Relaxed surfaces of Ba2MnMoO6 (Fm-3m)

Miller indices refer to the conventional cell with roughly a = 8.2 Å. A slab's termination, or an adsorbate's site, needn't be the most stable one. Unless it was free, the lattice is the bulk crystal's, which may come from another functional.

A (110) slab (12 Ba, 6 Mn, 6 Mo and 36 O atoms), relaxed in r2SCAN+U:
60
Lattice="10.0451 0 0 -3.3484 9.4706 0 0 0 24.3217" pbc="T T F"
O 5.878 1.214 6.749
O 7.51 3.523 6.749
O -0.817 5.949 6.747
O 0.816 8.257 6.75
Mo 6.688 2.373 7.813
Mo -0.009 7.108 7.813
O 8.341 1.205 8.012
O 5.043 3.534 8.007
O 1.645 5.939 8.013
O -1.654 8.27 8.007
Ba 3.5 1.076 8.09
Ba -0.162 3.665 8.089
Ba 6.847 5.811 8.087
Ba 3.185 8.4 8.088
Mn 10.034 0.008 8.265
Mn 3.338 4.743 8.264
O 5.897 1.245 9.39
O 7.485 3.497 9.39
O -0.8 5.98 9.389
O 0.789 8.23 9.391
O 0.91 1.285 9.514
O 2.445 3.461 9.53
O 4.258 6.02 9.514
O 5.792 8.196 9.528
Mn 5.019 0.002 10.913
O 3.227 1.27 10.915
Ba 8.218 1.293 10.91
Mo 1.67 2.37 10.912
Ba 5.165 3.449 10.911
O 0.111 3.469 10.909
Mn 8.361 4.741 10.912
Ba 1.519 6.025 10.909
O 6.576 6.005 10.914
Mo 5.018 7.105 10.911
Ba -1.531 8.186 10.913
O 3.46 8.204 10.908
O 0.896 1.278 12.294
O 2.431 3.453 12.308
O 4.245 6.014 12.294
O 5.779 8.189 12.306
O 5.898 1.244 12.433
O 7.486 3.495 12.435
O -0.799 5.979 12.434
O 0.789 8.228 12.434
Mn 10.04 0 13.558
Mn 3.345 4.735 13.557
Ba 3.499 1.073 13.737
Ba -0.162 3.663 13.735
Ba 6.851 5.812 13.739
Ba 3.187 8.401 13.736
O 8.341 1.205 13.814
O 5.042 3.536 13.811
O 1.644 5.94 13.815
O -1.655 8.272 13.81
Mo 6.692 2.37 14.009
Mo -0.001 7.103 14.009
O 5.873 1.215 15.072
O 7.505 3.524 15.075
O -0.822 5.952 15.074
O 0.811 8.26 15.074

A (110) slab with OH added as an adsorbate (12 Ba, 1 H, 6 Mn, 6 Mo and 37 O atoms, net moment 1 μB), relaxed in r2SCAN+U with the first 16 atoms held:
62
Lattice="10.0451 0 0 -3.3484 9.4706 0 0 0 24.3217" pbc="T T F"
O 5.878 1.214 6.749
O 7.51 3.523 6.749
O -0.817 5.949 6.747
O 0.816 8.257 6.75
Mo 6.688 2.373 7.813
Mo -0.009 7.108 7.813
O 8.341 1.205 8.012
O 5.043 3.534 8.007
O 1.645 5.939 8.013
O -1.654 8.27 8.007
Ba 3.5 1.076 8.09
Ba -0.162 3.665 8.089
Ba 6.847 5.811 8.087
Ba 3.185 8.4 8.088
Mn 10.034 0.008 8.265
Mn 3.338 4.743 8.264
O 4.336 6.138 9.308
O 5.887 1.226 9.389
O 7.497 3.472 9.397
O -0.817 5.967 9.388
O 0.761 8.235 9.398
O 0.956 1.355 9.463
O 2.49 3.526 9.646
O 5.843 8.272 9.612
Ba 8.219 1.245 10.84
Ba -1.576 8.172 10.842
Mo 1.67 2.372 10.936
Ba 5.148 3.422 10.928
O 0.106 3.465 10.947
Mn 8.332 4.719 10.933
Ba 1.498 6.002 10.927
O 6.56 5.976 10.896
Mo 4.983 7.058 10.884
O 3.438 8.185 10.894
Mn 1.662 9.436 10.933
O 3.225 1.265 10.953
O 4.129 5.852 12.033
O 0.846 1.203 12.233
O 5.937 1.222 12.432
O 2.39 3.399 12.433
O -0.835 6.009 12.43
O 5.693 8.064 12.372
O 7.471 3.407 12.459
O 0.713 8.188 12.458
Mn 6.645 9.403 13.493
Mn 3.314 4.702 13.602
O 4.799 3.524 13.677
O 1.706 5.713 13.679
Ba 3.549 1.162 13.752
Ba -0.097 3.74 13.752
Ba 6.617 5.636 13.823
Ba 3.099 8.124 13.824
O 8.391 1.11 13.905
O -1.755 8.286 13.902
Mo 6.855 2.156 13.967
Mo -0.258 7.184 13.966
O 4.175 5.918 14.92
O 5.833 1.185 15.039
O -0.843 5.899 15.037
O 7.383 3.449 15.055
O 0.783 8.112 15.056
H 3.969 5.608 15.808

A (110) slab with OH added as an adsorbate (12 Ba, 1 H, 6 Mn, 6 Mo and 37 O atoms, net moment 1 μB), relaxed in r2SCAN+U with the first 16 atoms held:
62
Lattice="10.0451 0 0 -3.3484 9.4706 0 0 0 24.3217" pbc="T T F"
O 5.878 1.214 6.749
O 7.51 3.523 6.749
O -0.817 5.949 6.747
O 0.816 8.257 6.75
Mo 6.688 2.373 7.813
Mo -0.009 7.108 7.813
O 8.341 1.205 8.012
O 5.043 3.534 8.007
O 1.645 5.939 8.013
O -1.654 8.27 8.007
Ba 3.5 1.076 8.09
Ba -0.162 3.665 8.089
Ba 6.847 5.811 8.087
Ba 3.185 8.4 8.088
Mn 10.034 0.008 8.265
Mn 3.338 4.743 8.264
O 4.366 6.13 9.258
O 5.811 1.123 9.432
O 0.942 1.408 9.391
O 7.452 3.424 9.395
O -0.784 6.01 9.384
O 0.837 8.324 9.436
O 5.875 8.254 9.609
O 2.484 3.582 9.656
O 6.557 5.927 10.848
O 3.461 8.132 10.821
Ba 8.214 1.226 10.892
O 3.192 1.306 10.871
Mo 1.653 2.39 10.922
Ba 5.146 3.404 10.902
O 0.092 3.506 10.905
Mn 8.332 4.723 10.923
Ba 1.498 6.028 10.904
Mo 5.003 7.047 10.859
Ba -1.566 8.196 10.895
Mn 1.668 9.445 10.882
O 4.131 5.818 12.013
O 0.802 1.188 12.146
O 5.837 1.073 12.218
O 0.839 8.363 12.227
O 5.699 8.027 12.347
O 7.521 3.409 12.432
O -0.892 6.03 12.408
O 2.341 3.36 12.457
Mn 6.644 9.405 13.501
Mn 3.349 4.764 13.59
Ba 3.508 1.025 13.681
O 8.344 1.147 13.725
O 5.136 3.357 13.673
Ba -0.181 3.607 13.713
O 1.433 5.956 13.682
O -1.71 8.252 13.735
Ba 6.697 5.778 13.813
Ba 3.164 8.275 13.765
Mo 6.719 2.333 13.984
Mo -0.133 7.012 13.998
O 5.893 1.09 14.946
O 4.254 6.026 14.943
O 0.717 8.241 14.956
O 7.494 3.403 15.131
O -0.923 5.932 15.126
H 4.095 5.866 15.876

A (110) slab with O added as an adsorbate (12 Ba, 6 Mn, 6 Mo and 37 O atoms), relaxed in r2SCAN+U with the first 16 atoms held:
61
Lattice="10.0451 0 0 -3.3484 9.4706 0 0 0 24.3217" pbc="T T F"
O 5.878 1.214 6.749
O 7.51 3.523 6.749
O -0.817 5.949 6.747
O 0.816 8.257 6.75
Mo 6.688 2.373 7.813
Mo -0.009 7.108 7.813
O 8.341 1.205 8.012
O 5.043 3.534 8.007
O 1.645 5.939 8.013
O -1.654 8.27 8.007
Ba 3.5 1.076 8.09
Ba -0.162 3.665 8.089
Ba 6.847 5.811 8.087
Ba 3.185 8.4 8.088
Mn 10.034 0.008 8.265
Mn 3.338 4.743 8.264
O 5.901 1.243 9.394
O 7.488 3.491 9.394
O -0.811 5.983 9.388
O 0.782 8.239 9.391
O 0.932 1.304 9.492
O 2.46 3.483 9.548
O 4.265 6.042 9.472
O 5.807 8.196 9.549
Mn 5.017 0.005 10.929
O 3.26 1.314 10.928
Ba 8.255 1.264 10.854
Mo 1.678 2.378 10.925
O 0.125 3.49 10.899
Ba 5.162 3.45 10.885
Mn 8.361 4.733 10.935
Ba 1.49 6.045 10.886
O 6.54 5.953 10.928
Mo 5.006 7.085 10.919
Ba -1.54 8.189 10.897
O 3.446 8.192 10.905
O 0.875 1.25 12.244
O 2.402 3.447 12.347
O 4.189 5.981 12.258
O 5.756 8.157 12.314
O -0.855 6.013 12.424
O 0.747 8.294 12.434
O 6.01 1.22 12.467
O 7.591 3.39 12.469
Mn -3.295 9.409 13.534
O 5.177 3.414 13.648
Mn 3.133 4.867 13.599
Ba -0.099 3.753 13.745
Ba 3.11 8.278 13.74
Ba 3.589 1.188 13.811
Ba 6.725 5.658 13.818
O 1.519 6.014 13.768
O -1.686 8.289 13.83
O 8.489 1.094 13.92
Mo 6.958 2.163 14.02
Mo -0.121 7.164 14.011
O 4.495 4.065 14.792
O 5.947 1.17 15.08
O 7.526 3.454 15.085
O -0.886 5.968 15.071
O 0.762 8.278 15.073

A (110) slab with O added as an adsorbate (12 Ba, 6 Mn, 6 Mo and 37 O atoms, net moment 2 μB), relaxed in r2SCAN+U with the first 16 atoms held:
61
Lattice="10.0451 0 0 -3.3484 9.4706 0 0 0 24.3217" pbc="T T F"
O 5.878 1.214 6.749
O 7.51 3.523 6.749
O -0.817 5.949 6.747
O 0.816 8.257 6.75
Mo 6.688 2.373 7.813
Mo -0.009 7.108 7.813
O 8.341 1.205 8.012
O 5.043 3.534 8.007
O 1.645 5.939 8.013
O -1.654 8.27 8.007
Ba 3.5 1.076 8.09
Ba -0.162 3.665 8.089
Ba 6.847 5.811 8.087
Ba 3.185 8.4 8.088
Mn 10.034 0.008 8.265
Mn 3.338 4.743 8.264
O 4.332 6.197 9.234
O 5.812 1.117 9.435
O 0.989 1.331 9.381
O 7.462 3.444 9.41
O -0.815 5.981 9.393
O 0.824 8.319 9.437
O 2.558 3.522 9.6
O 5.791 8.292 9.624
O 3.264 8.258 10.808
O 3.351 1.169 10.886
Ba 8.215 1.201 10.895
Mo 1.695 2.341 10.927
Ba 5.109 3.37 10.893
Mn 8.32 4.701 10.945
Ba 1.494 5.995 10.877
O 6.492 5.98 10.875
Mo 4.977 7.045 10.853
Ba -1.554 8.213 10.893
Mn 1.678 9.419 10.891
O 0.166 3.422 10.957
O 4.013 5.826 11.898
O 5.799 1.035 12.161
O 0.868 8.361 12.164
O 0.895 1.119 12.285
O 5.571 8.055 12.339
O 7.503 3.397 12.434
O -0.858 5.975 12.394
O 2.445 3.35 12.572
Mn 3.395 4.767 13.541
Mn 6.637 9.358 13.491
O 5.109 3.404 13.641
Ba 3.477 1.016 13.685
O 8.302 1.158 13.737
Ba -0.104 3.525 13.719
O 1.472 5.876 13.651
O -1.737 8.102 13.75
Ba 3.141 8.195 13.832
Mo 6.729 2.338 13.987
Ba 6.633 5.744 13.964
Mo -0.152 6.908 14.002
O 4.186 5.918 14.624
O 5.843 1.114 14.909
O 0.697 8.17 14.911
O 7.465 3.393 15.161
O -0.871 5.818 15.153

A (110) slab with O added as an adsorbate (12 Ba, 6 Mn, 6 Mo and 37 O atoms, net moment 2 μB), relaxed in r2SCAN+U with the first 16 atoms held:
61
Lattice="10.0451 0 0 -3.3484 9.4706 0 0 0 24.3217" pbc="T T F"
O 5.878 1.214 6.749
O 7.51 3.523 6.749
O -0.817 5.949 6.747
O 0.816 8.257 6.75
Mo 6.688 2.373 7.813
Mo -0.009 7.108 7.813
O 8.341 1.205 8.012
O 5.043 3.534 8.007
O 1.645 5.939 8.013
O -1.654 8.27 8.007
Ba 3.5 1.076 8.09
Ba -0.162 3.665 8.089
Ba 6.847 5.811 8.087
Ba 3.185 8.4 8.088
Mn 10.034 0.008 8.265
Mn 3.338 4.743 8.264
O 4.382 6.159 9.198
O 5.802 1.115 9.437
O 0.933 1.398 9.43
O 7.455 3.413 9.394
O -0.789 6.002 9.381
O 0.827 8.323 9.439
O 5.881 8.265 9.615
O 2.474 3.572 9.655
O 6.556 5.931 10.835
Mo 4.994 7.036 10.847
O 3.463 8.136 10.812
Ba 8.202 1.214 10.89
O 3.18 1.295 10.889
Mo 1.654 2.392 10.932
Ba 5.135 3.396 10.893
O 0.082 3.487 10.926
Mn 8.316 4.715 10.93
Ba 1.496 6.019 10.895
Ba -1.57 8.18 10.893
Mn 1.667 9.433 10.892
O 4.086 5.761 11.898
O 5.824 1.087 12.225
O 0.826 1.218 12.218
O 0.842 8.344 12.23
O 2.379 3.414 12.445
O 7.476 3.408 12.419
O -0.852 6.009 12.39
O 5.679 7.997 12.355
Mn 6.628 9.381 13.488
O 5.038 3.391 13.647
Mn 3.366 4.793 13.554
Ba 3.484 1.009 13.692
O 8.3 1.141 13.729
Ba -0.189 3.585 13.721
O 1.499 5.875 13.656
O -1.697 8.204 13.743
Ba 3.167 8.221 13.831
Mo 6.676 2.315 13.947
Ba 6.634 5.748 13.892
Mo -0.126 6.977 13.971
O 4.176 5.919 14.617
O 5.831 1.114 14.935
O 0.736 8.187 14.937
O 7.437 3.392 15.097
O -0.878 5.883 15.106

A (110) slab (12 Ba, 6 Mn, 6 Mo and 36 O atoms), relaxed in r2SCAN+U with the first 16 atoms held:
60
Lattice="10.0451 0 0 -3.3484 9.4706 0 0 0 24.3217" pbc="T T F"
O 5.878 1.214 6.749
O 7.51 3.523 6.749
O -0.817 5.949 6.747
O 0.816 8.257 6.75
Mo 6.688 2.373 7.813
Mo -0.009 7.108 7.813
O 8.341 1.205 8.012
O 5.043 3.534 8.007
O 1.645 5.939 8.013
O -1.654 8.27 8.007
Ba 3.5 1.076 8.09
Ba -0.162 3.665 8.089
Ba 6.847 5.811 8.087
Ba 3.185 8.4 8.088
Mn 10.034 0.008 8.265
Mn 3.338 4.743 8.264
O 4.376 6.139 9.221
O 0.965 1.437 9.335
O 5.805 1.134 9.443
O 7.451 3.435 9.402
O -0.769 6.012 9.391
O 0.846 8.329 9.448
O 5.924 8.328 9.643
O 2.487 3.594 9.695
Ba 8.199 1.229 10.884
O 3.178 1.281 10.872
Mo 1.633 2.358 10.887
O 0.068 3.476 10.911
Ba 5.125 3.451 10.898
Mn 8.35 4.723 10.901
Ba 1.552 6.028 10.902
O 6.592 5.966 10.913
Mo 5.022 7.079 10.876
Ba -1.56 8.18 10.887
O 3.481 8.166 10.875
Mn 1.661 9.458 10.881
O 0.769 1.135 12.092
O 5.799 1.104 12.242
O 4.122 5.799 12.151
O 0.867 8.339 12.249
O -0.809 5.984 12.44
O 2.286 3.28 12.469
O 7.449 3.457 12.452
O 5.671 7.999 12.565
Mn 3.286 4.672 13.511
Mn 6.644 9.418 13.49
Ba 3.501 1.024 13.685
Ba -0.176 3.619 13.71
Ba 6.743 5.81 13.689
Ba 3.178 8.337 13.666
O 8.313 1.23 13.751
O 5.049 3.461 13.769
O 1.559 5.907 13.765
O -1.627 8.239 13.753
Mo 6.703 2.385 14.008
Mo -0.082 7.023 14.014
O 5.863 1.139 14.948
O 0.802 8.219 14.973
O -0.867 5.942 15.139
O 7.455 3.461 15.157

A (110) slab with O2H added as an adsorbate (12 Ba, 1 H, 6 Mn, 6 Mo and 38 O atoms, net moment 1 μB), relaxed in r2SCAN+U with the first 16 atoms held:
63
Lattice="10.0451 0 0 -3.3484 9.4706 0 0 0 24.3217" pbc="T T F"
O 5.878 1.214 6.749
O 7.51 3.523 6.749
O -0.817 5.949 6.747
O 0.816 8.257 6.75
Mo 6.688 2.373 7.813
Mo -0.009 7.108 7.813
O 8.341 1.205 8.012
O 5.043 3.534 8.007
O 1.645 5.939 8.013
O -1.654 8.27 8.007
Ba 3.5 1.076 8.09
Ba -0.162 3.665 8.089
Ba 6.847 5.811 8.087
Ba 3.185 8.4 8.088
Mn 10.034 0.008 8.265
Mn 3.338 4.743 8.264
O 4.334 6.155 9.29
O 5.885 1.228 9.395
O 7.492 3.468 9.4
O -0.816 5.963 9.382
O 0.762 8.237 9.395
O 0.968 1.348 9.46
O 2.485 3.53 9.645
O 5.854 8.274 9.619
Ba 8.227 1.237 10.831
Mo 1.665 2.364 10.927
O 0.091 3.443 10.934
Mn 8.332 4.718 10.931
Ba 1.492 6.009 10.9
O 6.549 5.965 10.881
Mo 4.983 7.054 10.882
Ba -1.556 8.156 10.858
O 3.455 8.203 10.892
Mn 1.672 9.435 10.936
O 3.237 1.291 10.966
Ba 5.152 3.422 10.954
O 4.103 5.841 11.998
O 0.858 1.202 12.233
O 2.356 3.436 12.425
O -0.838 5.983 12.4
O 5.698 8.044 12.386
O 0.75 8.203 12.43
O 5.951 1.241 12.456
O 7.455 3.396 12.473
Mn 6.715 9.358 13.491
Mn 3.232 4.733 13.581
Ba -0.099 3.73 13.746
O 1.638 5.833 13.654
Ba 3.554 1.13 13.783
O 4.673 3.565 13.831
O 8.456 1.083 13.91
Ba 6.689 5.707 13.852
Ba 3.144 8.14 13.865
O -1.689 8.239 13.85
Mo 6.93 2.115 13.973
Mo -0.146 7.137 13.955
O 4.089 5.88 14.907
O 5.873 1.174 15.038
O 7.403 3.436 15.046
O -0.803 5.887 15.026
O 0.803 8.152 15.05
H 4.92 4.245 15.316
O 4.904 5.115 15.835

A (110) slab with O2H added as an adsorbate (12 Ba, 1 H, 6 Mn, 6 Mo and 38 O atoms, net moment 1 μB), relaxed in r2SCAN+U with the first 16 atoms held:
63
Lattice="10.0451 0 0 -3.3484 9.4706 0 0 0 24.3217" pbc="T T F"
O 5.878 1.214 6.749
O 7.51 3.523 6.749
O -0.817 5.949 6.747
O 0.816 8.257 6.75
Mo 6.688 2.373 7.813
Mo -0.009 7.108 7.813
O 8.341 1.205 8.012
O 5.043 3.534 8.007
O 1.645 5.939 8.013
O -1.654 8.27 8.007
Ba 3.5 1.076 8.09
Ba -0.162 3.665 8.089
Ba 6.847 5.811 8.087
Ba 3.185 8.4 8.088
Mn 10.034 0.008 8.265
Mn 3.338 4.743 8.264
O 0.99 1.387 9.314
O 5.887 1.233 9.396
O 7.459 3.496 9.4
O -0.811 5.965 9.384
O 0.804 8.212 9.394
O 4.273 6.076 9.495
O 2.481 3.529 9.589
O 5.828 8.234 9.61
Ba 5.115 3.442 10.837
O 3.229 1.27 10.895
Ba 8.199 1.272 10.948
Mo 1.635 2.326 10.885
O 0.084 3.439 10.883
Mn 8.361 4.703 10.931
Ba 1.502 5.996 10.859
O 6.558 5.975 10.938
Mo 5.017 7.105 10.933
Ba -1.536 8.159 10.903
Mn 1.634 9.464 10.937
O 3.481 8.228 10.965
O 0.794 1.106 12.02
O 4.207 5.978 12.27
O 2.342 3.351 12.365
O -0.785 5.946 12.405
O 5.814 8.139 12.39
O 0.779 8.188 12.426
O 5.878 1.289 12.461
O 7.414 3.429 12.476
Mn 3.23 4.733 13.497
Mn 6.728 9.376 13.587
Ba 6.887 5.893 13.744
O -1.755 8.234 13.66
Ba 3.221 8.467 13.788
O 8.491 0.86 13.851
Ba 3.27 0.955 13.86
Ba -0.199 3.479 13.86
O 4.889 3.605 13.911
O 1.621 5.899 13.853
Mo 6.372 2.511 13.973
Mo 0.067 6.984 13.954
O 0.828 1.097 14.913
O 5.842 1.203 15.041
O 7.459 3.406 15.039
O -0.89 5.956 15.032
O 0.714 8.224 15.04
H 9.057 1.335 15.316
O -0.163 1.61 15.84

A (110) slab with O2H added as an adsorbate (12 Ba, 1 H, 6 Mn, 6 Mo and 38 O atoms, net moment 1 μB), relaxed in r2SCAN+U with the first 16 atoms held:
63
Lattice="10.0451 0 0 -3.3484 9.4706 0 0 0 24.3217" pbc="T T F"
O 5.878 1.214 6.749
O 7.51 3.523 6.749
O -0.817 5.949 6.747
O 0.816 8.257 6.75
Mo 6.688 2.373 7.813
Mo -0.009 7.108 7.813
O 8.341 1.205 8.012
O 5.043 3.534 8.007
O 1.645 5.939 8.013
O -1.654 8.27 8.007
Ba 3.5 1.076 8.09
Ba -0.162 3.665 8.089
Ba 6.847 5.811 8.087
Ba 3.185 8.4 8.088
Mn 10.034 0.008 8.265
Mn 3.338 4.743 8.264
O 0.936 1.386 9.319
O 5.815 1.134 9.428
O 7.433 3.446 9.395
O -0.767 6.027 9.391
O 0.872 8.322 9.435
O 2.436 3.521 9.541
O 4.325 6.031 9.467
O 5.863 8.216 9.583
O 3.168 1.268 10.836
O 0.05 3.458 10.846
Ba 8.196 1.269 10.901
Mo 1.618 2.351 10.865
Ba 5.11 3.439 10.891
Mn 8.37 4.714 10.933
Ba 1.547 6.004 10.9
O 6.63 6.003 10.909
Mo 5.047 7.097 10.922
Ba -1.523 8.184 10.915
O 3.52 8.191 10.866
Mn 1.658 9.469 10.875
O 0.772 1.155 12.052
O 5.782 1.134 12.213
O 4.234 5.943 12.22
O 0.91 8.327 12.222
O 2.336 3.38 12.31
O 7.404 3.51 12.436
O -0.722 5.929 12.434
O 5.767 8.11 12.403
Mn 3.307 4.688 13.52
Mn -0.012 0.037 13.604
Ba 3.429 1.03 13.728
O 8.178 1.259 13.681
O 4.997 3.52 13.727
Ba 6.8 5.803 13.713
O -1.554 8.106 13.707
Ba 3.156 8.402 13.69
O 1.649 5.892 13.758
Ba -0.128 3.521 13.855
Mo 6.667 2.406 13.986
Mo -0.041 6.967 14.013
O 5.781 1.2 14.937
O 0.994 1.333 14.973
O 0.834 8.194 14.955
O 7.41 3.5 15.131
O -0.8 5.88 15.154
O 0.412 0.32 15.873
H -2.158 9.245 16.074

A (110) slab with O2H added as an adsorbate (12 Ba, 1 H, 6 Mn, 6 Mo and 38 O atoms, net moment 1 μB), relaxed in r2SCAN+U with the first 16 atoms held:
63
Lattice="10.0451 0 0 -3.3484 9.4706 0 0 0 24.3217" pbc="T T F"
O 5.878 1.214 6.749
O 7.51 3.523 6.749
O -0.817 5.949 6.747
O 0.816 8.257 6.75
Mo 6.688 2.373 7.813
Mo -0.009 7.108 7.813
O 8.341 1.205 8.012
O 5.043 3.534 8.007
O 1.645 5.939 8.013
O -1.654 8.27 8.007
Ba 3.5 1.076 8.09
Ba -0.162 3.665 8.089
Ba 6.847 5.811 8.087
Ba 3.185 8.4 8.088
Mn 10.034 0.008 8.265
Mn 3.338 4.743 8.264
O 4.366 6.136 9.249
O 5.808 1.122 9.44
O 0.946 1.399 9.388
O 7.451 3.424 9.393
O -0.782 6.01 9.38
O 0.838 8.327 9.442
O 2.487 3.573 9.649
O 5.874 8.259 9.611
O 3.463 8.138 10.82
Ba 8.209 1.222 10.893
O 3.195 1.308 10.876
Mo 1.646 2.384 10.918
Ba 5.143 3.402 10.902
O 0.094 3.503 10.897
Mn 8.336 4.721 10.919
O 6.562 5.936 10.85
Ba 1.502 6.032 10.897
Mo 4.997 7.046 10.862
Ba -1.563 8.199 10.889
Mn 1.669 9.447 10.89
O 4.12 5.806 11.982
O 0.793 1.175 12.135
O 5.838 1.075 12.236
O 0.843 8.366 12.238
O 7.526 3.411 12.431
O -0.871 6.024 12.397
O 5.683 8.018 12.365
O 2.325 3.344 12.457
Mn 6.642 9.402 13.503
Mn 3.32 4.762 13.583
Ba 3.498 1.036 13.678
O 8.341 1.149 13.737
O 5.139 3.372 13.688
Ba -0.176 3.61 13.728
O 1.461 5.978 13.679
O -1.705 8.248 13.718
Ba 6.74 5.786 13.774
Ba 3.163 8.28 13.806
Mo 6.72 2.338 13.985
Mo -0.115 7.021 13.986
O 5.89 1.105 14.956
O 4.324 6.032 14.957
O 0.709 8.253 14.959
O 7.49 3.417 15.131
O -0.91 5.932 15.104
O 3.737 5.035 15.872
H 4.509 4.484 16.075

A (110) slab with O2H added as an adsorbate (12 Ba, 1 H, 6 Mn, 6 Mo and 38 O atoms, net moment 1 μB), relaxed in r2SCAN+U with the first 16 atoms held:
63
Lattice="10.0451 0 0 -3.3484 9.4706 0 0 0 24.3217" pbc="T T F"
O 5.878 1.214 6.749
O 7.51 3.523 6.749
O -0.817 5.949 6.747
O 0.816 8.257 6.75
Mo 6.688 2.373 7.813
Mo -0.009 7.108 7.813
O 8.341 1.205 8.012
O 5.043 3.534 8.007
O 1.645 5.939 8.013
O -1.654 8.27 8.007
Ba 3.5 1.076 8.09
Ba -0.162 3.665 8.089
Ba 6.847 5.811 8.087
Ba 3.185 8.4 8.088
Mn 10.034 0.008 8.265
Mn 3.338 4.743 8.264
O 0.988 1.443 9.228
O 5.807 1.124 9.438
O 7.426 3.439 9.399
O -0.783 6.003 9.381
O 4.363 6.11 9.364
O 0.858 8.306 9.439
O 2.477 3.572 9.625
O 5.897 8.282 9.669
O 3.16 1.25 10.823
O 0.045 3.426 10.838
Ba 8.171 1.261 10.91
Mo 1.616 2.333 10.855
Ba 5.1 3.418 10.892
Mn 8.36 4.701 10.926
Ba 1.533 6.001 10.89
O 6.606 5.989 10.908
Mo 5.031 7.087 10.91
Ba -1.519 8.163 10.889
O 3.503 8.184 10.865
Mn 1.637 9.465 10.892
O 0.736 1.073 11.959
O 4.169 5.87 12.11
O 5.758 1.128 12.234
O 0.894 8.323 12.233
O 2.292 3.298 12.366
O 7.397 3.479 12.445
O -0.74 5.923 12.397
O 5.698 8.041 12.468
Mn 3.281 4.675 13.489
Mn -3.334 9.451 13.534
O 4.978 3.522 13.725
Ba 6.805 5.787 13.72
O 1.633 5.893 13.726
O -1.569 8.117 13.655
Ba 3.134 8.399 13.693
Ba 3.37 1.028 13.813
O 8.156 1.228 13.754
Ba -0.122 3.552 13.83
Mo 6.63 2.4 13.994
Mo -0.053 6.983 13.981
O 5.739 1.197 14.95
O 0.845 1.258 14.901
O 0.819 8.181 14.952
O 7.366 3.486 15.148
O -0.828 5.889 15.105
H 9.13 1.486 15.638
O -0.037 1.782 15.947
